Relaxed structures: Na2BeS2

In Na2BeS2, one S atom in 12 was replaced by N, O or P. All runs used one cell of 30 atoms, in which the atoms and the lattice relaxed.

Na2BeS2 (C2/c), relaxed in HSE06 (VASP):
{"group": "C2/c", "cell": {"a": 8.13, "b": 11.169, "c": 5.505, "beta": 132.61}, "sites": [["Be", "4e", 0, 0, 0.75], ["Na", "8f", 0.1667, 0.3556, 0.6668], ["S", "8f", 0.191, 0.1042, 0.6909]]}

Na2BeS2 (started in C2/c), relaxed in PBEsol (VASP) (doubtful: it relaxed to a cell whose proportions differ from the given one's by over 8%):
{"group": "Ibam", "cell": {"a": 5.956, "b": 11.136, "c": 5.484}, "sites": [["Be", "4b", 0, 0.5, 0.25], ["Na", "8j", 0.1667, 0.1444, 0.5], ["S", "8j", 0.1917, 0.3952, 0.5]]}

Na2BeS2 (C2/c), relaxed in r2SCAN (VASP):
{"group": "C2/c", "cell": {"a": 8.099, "b": 11.156, "c": 5.494, "beta": 132.69}, "sites": [["Be", "4e", 0, 0, 0.75], ["Na", "8f", 0.1676, 0.3553, 0.6677], ["S", "8f", 0.1933, 0.1049, 0.6932]]}

N substituting for S in Na2BeS2 (C2/c), 1 in 12, spin-polarized, relaxed in HSE06 (VASP):
30
Lattice="3.0121 -5.5741 -2.7044 -2.957 -5.5465 2.7082 -5.9528 0.0333 -10.8076" pbc="T T T"
Be -2.828 -5.451 -11.97
S -4.145 -6.75 -10.795
Na -5.041 -3.925 -10.776
Be -2.868 -5.494 -9.614
Na -4.852 -7.353 -8.158
S -1.792 -6.74 -8.163
S -4.02 -4.336 -8.188
N -4.908 -10.204 -8.058
Na -3.947 -1.609 -8.102
S -7.688 -6.616 -8.022
Na -6.917 -3.913 -8.044
Be -2.935 -5.533 -6.823
Na -3.974 -9.501 -5.529
S -4.113 -6.684 -5.469
Na -0.942 -7.154 -5.415
S -1.779 -4.394 -5.434
Na -5.08 -3.995 -5.441
Na -1.974 -1.616 -5.416
Be -2.956 -5.525 -4.086
Na -1.918 -9.485 -2.698
S -1.83 -6.69 -2.702
S -4.134 -4.379 -2.734
Na -0.952 -3.927 -2.701
Na 1.044 -7.105 -2.631
S 1.952 -4.338 -2.581
S -1.128 -1.128 -2.641
Be -2.976 -5.524 -1.343
Na -0.979 -7.102 0.032
S -1.856 -4.336 0.011
Be -2.929 -5.503 1.435

N substituting for S in Na2BeS2 (C2/c), 1 in 12, spin-polarized, relaxed in PBEsol (VASP) (doubtful: it relaxed to a cell whose proportions differ from the given one's by over 8%):
30
Lattice="3.0055 -5.554 -2.6932 -2.9336 -5.5171 2.6963 -5.9266 0.0415 -10.7656" pbc="T T T"
Be -2.804 -5.407 -11.902
S -4.125 -6.716 -10.754
Na -4.999 -3.9 -10.732
Be -2.843 -5.46 -9.58
S -3.992 -4.299 -8.156
Na -4.828 -7.391 -8.127
S -1.784 -6.726 -8.126
Na -3.933 -1.575 -8.066
N -4.855 -10.144 -8.017
S -7.642 -6.578 -7.995
Na -6.872 -3.882 -8.016
Be -2.918 -5.504 -6.794
Na -3.938 -9.455 -5.512
Na -0.926 -7.119 -5.395
S -4.092 -6.654 -5.448
S -1.749 -4.366 -5.416
Na -5.119 -3.998 -5.419
Na -1.972 -1.614 -5.395
Be -2.935 -5.491 -4.075
Na -1.888 -9.434 -2.691
S -1.805 -6.661 -2.695
S -4.112 -4.346 -2.727
Na -0.932 -3.908 -2.693
Na 1.056 -7.071 -2.621
S 1.956 -4.308 -2.569
S -1.123 -1.127 -2.629
Be -2.952 -5.49 -1.344
Na -0.96 -7.055 0.026
S -1.832 -4.297 0.005
Be -2.901 -5.468 1.424

N substituting for S in Na2BeS2 (C2/c), 1 in 12, spin-polarized, relaxed in r2SCAN (VASP):
30
Lattice="2.9968 -5.5626 -2.6994 -2.9423 -5.5358 2.7043 -5.927 0.0341 -10.7943" pbc="T T T"
Be -2.814 -5.433 -11.949
S -4.145 -6.739 -10.78
Na -5.007 -3.906 -10.765
Be -2.857 -5.479 -9.601
S -1.777 -6.739 -8.15
S -4.011 -4.311 -8.175
Na -4.821 -7.372 -8.143
Na -6.888 -3.901 -8.052
Na -3.937 -1.588 -8.088
N -4.881 -10.184 -8.044
S -7.642 -6.609 -8.014
Be -2.925 -5.523 -6.812
Na -3.962 -9.493 -5.504
S -4.107 -6.681 -5.461
Na -0.95 -7.149 -5.408
S -1.753 -4.38 -5.426
Na -5.077 -3.998 -5.442
Na -1.95 -1.617 -5.419
Be -2.943 -5.51 -4.082
Na -1.887 -9.46 -2.687
S -1.809 -6.684 -2.698
S -4.132 -4.365 -2.732
Na -0.942 -3.918 -2.704
Na 1.03 -7.081 -2.626
S 1.93 -4.315 -2.578
S -1.137 -1.135 -2.637
Be -2.963 -5.512 -1.343
Na -0.977 -7.077 0.037
S -1.837 -4.314 0.008
Be -2.916 -5.493 1.431

O substituting for S in Na2BeS2 (C2/c), 1 in 12, relaxed in HSE06 (VASP):
30
Lattice="3.0588 -5.5265 -2.7139 -2.9889 -5.4888 2.7128 -6.0269 0.036 -10.8312" pbc="T T T"
Be -2.934 -5.401 -11.975
S -4.254 -6.718 -10.767
O -2.193 -4.68 -10.812
Na -5.09 -3.89 -10.811
Be -2.966 -5.408 -9.659
Na -5.036 -7.602 -8.167
S -1.781 -6.622 -8.197
S -4.016 -4.206 -8.196
Na -6.887 -3.913 -8.159
Na -3.975 -1.386 -8.13
S -7.83 -6.541 -8.033
Be -2.967 -5.487 -6.878
S -4.142 -6.619 -5.513
Na -4.739 -3.813 -5.489
Na -3.945 -9.408 -5.436
Na -0.923 -7.068 -5.433
S -1.802 -4.347 -5.434
Na -1.987 -1.58 -5.437
Be -2.972 -5.501 -4.093
Na -1.932 -9.409 -2.676
S -1.853 -6.641 -2.709
S -4.163 -4.335 -2.746
Na -0.951 -3.898 -2.701
S -1.15 -1.121 -2.66
Na 1.052 -7.047 -2.623
S 1.936 -4.315 -2.61
Be -3.005 -5.472 -1.345
Na -0.999 -7.033 0.042
S -1.878 -4.296 0.01
Be -2.983 -5.447 1.44

O substituting for S in Na2BeS2 (C2/c), 1 in 12, relaxed in PBEsol (VASP) (doubtful: it relaxed to a cell whose proportions differ from the given one's by over 8%):
30
Lattice="3.0429 -5.5162 -2.7035 -2.9559 -5.4725 2.7097 -5.9726 0.0526 -10.7981" pbc="T T T"
Be -2.869 -5.366 -11.936
S -4.193 -6.676 -10.752
O -2.113 -4.647 -10.759
Na -5.02 -3.852 -10.778
Be -2.918 -5.391 -9.617
S -1.775 -6.63 -8.161
S -3.988 -4.199 -8.163
Na -4.943 -7.507 -8.141
Na -6.834 -3.868 -8.132
Na -3.947 -1.404 -8.098
S -7.729 -6.504 -8.007
Be -2.938 -5.47 -6.837
S -4.108 -6.612 -5.477
Na -4.789 -3.842 -5.461
Na -3.916 -9.385 -5.438
Na -0.912 -7.055 -5.412
S -1.773 -4.329 -5.416
Na -1.982 -1.582 -5.414
Be -2.942 -5.479 -4.074
Na -1.897 -9.38 -2.669
S -1.818 -6.623 -2.695
S -4.134 -4.315 -2.734
Na -0.925 -3.884 -2.693
Na 1.056 -7.017 -2.622
S 1.953 -4.286 -2.597
S -1.14 -1.121 -2.649
Be -2.972 -5.452 -1.34
Na -0.978 -7.002 0.044
S -1.847 -4.266 0.006
Be -2.939 -5.424 1.435

O substituting for S in Na2BeS2 (C2/c), 1 in 12, relaxed in r2SCAN (VASP):
30
Lattice="3.0386 -5.5211 -2.7093 -2.966 -5.4838 2.7123 -5.9823 0.0417 -10.8193" pbc="T T T"
Be -2.889 -5.384 -11.963
S -4.22 -6.707 -10.767
O -2.146 -4.673 -10.79
Na -5.032 -3.877 -10.8
Be -2.934 -5.406 -9.644
Na -4.974 -7.565 -8.161
S -1.763 -6.637 -8.179
S -3.999 -4.2 -8.185
Na -6.84 -3.893 -8.166
Na -3.95 -1.396 -8.124
S -7.74 -6.532 -8.028
Be -2.948 -5.487 -6.863
S -4.125 -6.625 -5.496
Na -4.758 -3.839 -5.478
Na -3.941 -9.401 -5.438
Na -0.937 -7.063 -5.41
S -1.777 -4.335 -5.423
Na -1.977 -1.58 -5.419
Be -2.952 -5.49 -4.08
Na -1.911 -9.401 -2.662
S -1.824 -6.638 -2.699
S -4.154 -4.322 -2.738
Na -0.945 -3.884 -2.709
S -1.155 -1.123 -2.653
Na 1.049 -7.025 -2.629
S 1.929 -4.293 -2.603
Be -2.983 -5.462 -1.34
Na -0.987 -7.013 0.044
S -1.847 -4.276 0.006
Be -2.951 -5.437 1.438

P substituting for S in Na2BeS2 (C2/c), 1 in 12, spin-polarized, relaxed in HSE06 (VASP):
30
Lattice="2.9442 -5.6098 -2.7536 -3.0473 -5.665 2.7536 -5.9828 -0.0553 -11.005" pbc="T T T"
Be -3.035 -5.708 -12.391
S -4.188 -6.87 -11.004
Na -5.094 -4.118 -11.016
Be -3.024 -5.668 -9.634
P -4.893 -10.126 -8.27
Na -5.009 -7.228 -8.258
S -7.897 -6.949 -8.261
S -4.197 -4.509 -8.271
Na -7.049 -4.087 -8.261
Na -4.026 -1.764 -8.27
S -1.862 -6.79 -8.244
Be -3.036 -5.639 -6.882
Na -4.076 -9.65 -5.499
Na -1.056 -7.264 -5.496
S -4.206 -6.791 -5.503
S -1.911 -4.462 -5.502
Na -4.957 -3.951 -5.5
Na -1.981 -1.611 -5.507
Be -3.053 -5.643 -4.123
S -1.912 -6.828 -2.756
Na -1.069 -4.024 -2.753
S -1.145 -1.187 -2.755
Na -2.085 -9.656 -2.743
Na 0.94 -7.27 -2.742
S -4.171 -4.478 -2.732
S 1.782 -4.483 -2.749
Be -3.045 -5.668 -1.368
Na -1.063 -7.326 0.007
S -1.916 -4.509 0.02
Be -3.054 -5.698 1.386

P substituting for S in Na2BeS2 (C2/c), 1 in 12, spin-polarized, relaxed in PBEsol (VASP) (doubtful: it relaxed to a cell whose proportions differ from the given one's by over 8%):
30
Lattice="2.9305 -5.5892 -2.739 -3.0333 -5.6452 2.7409 -5.9614 -0.0532 -10.9572" pbc="T T T"
Be -3.03 -5.683 -12.323
S -4.185 -6.858 -10.954
Na -5.064 -4.094 -10.963
Be -3.015 -5.653 -9.6
P -4.875 -10.09 -8.231
Na -4.995 -7.215 -8.222
S -7.865 -6.926 -8.224
S -1.854 -6.775 -8.205
S -4.184 -4.484 -8.238
Na -7.021 -4.074 -8.221
Na -4.003 -1.743 -8.234
Be -3.025 -5.615 -6.853
Na -4.064 -9.615 -5.483
Na -1.051 -7.236 -5.471
S -4.195 -6.769 -5.481
S -1.9 -4.434 -5.478
Na -4.953 -3.943 -5.478
Na -1.974 -1.604 -5.483
Be -3.04 -5.618 -4.105
Na -2.081 -9.618 -2.731
Na 0.936 -7.246 -2.726
S -1.9 -6.809 -2.745
S -4.158 -4.453 -2.719
S 1.765 -4.459 -2.734
Na -1.066 -4.007 -2.736
S -1.144 -1.188 -2.741
Be -3.031 -5.646 -1.361
Na -1.055 -7.3 0.009
S -1.901 -4.484 0.02
Be -3.039 -5.674 1.38

P substituting for S in Na2BeS2 (C2/c), 1 in 12, spin-polarized, relaxed in r2SCAN (VASP):
30
Lattice="2.9288 -5.6014 -2.7468 -3.0295 -5.6566 2.7489 -5.9505 -0.0521 -10.983" pbc="T T T"
Be -3.016 -5.696 -12.357
S -4.181 -6.873 -10.981
Na -5.054 -4.107 -10.99
Be -3.004 -5.657 -9.621
P -4.853 -10.107 -8.252
S -4.183 -4.489 -8.255
Na -7.011 -4.092 -8.253
Na -4.975 -7.217 -8.248
S -7.838 -6.944 -8.244
S -1.84 -6.788 -8.226
Na -4.002 -1.749 -8.247
Be -3.018 -5.626 -6.869
Na -4.068 -9.626 -5.49
Na -1.06 -7.248 -5.49
S -4.198 -6.784 -5.491
S -1.885 -4.445 -5.489
Na -4.915 -3.945 -5.482
Na -1.966 -1.611 -5.496
Be -3.036 -5.631 -4.112
Na -2.055 -9.635 -2.735
Na 0.933 -7.258 -2.732
S -1.891 -6.824 -2.749
S -4.162 -4.46 -2.725
S 1.758 -4.47 -2.74
Na -1.073 -4.01 -2.741
S -1.156 -1.191 -2.748
Be -3.029 -5.659 -1.363
Na -1.06 -7.322 0.001
S -1.893 -4.494 0.021
Be -3.037 -5.692 1.386
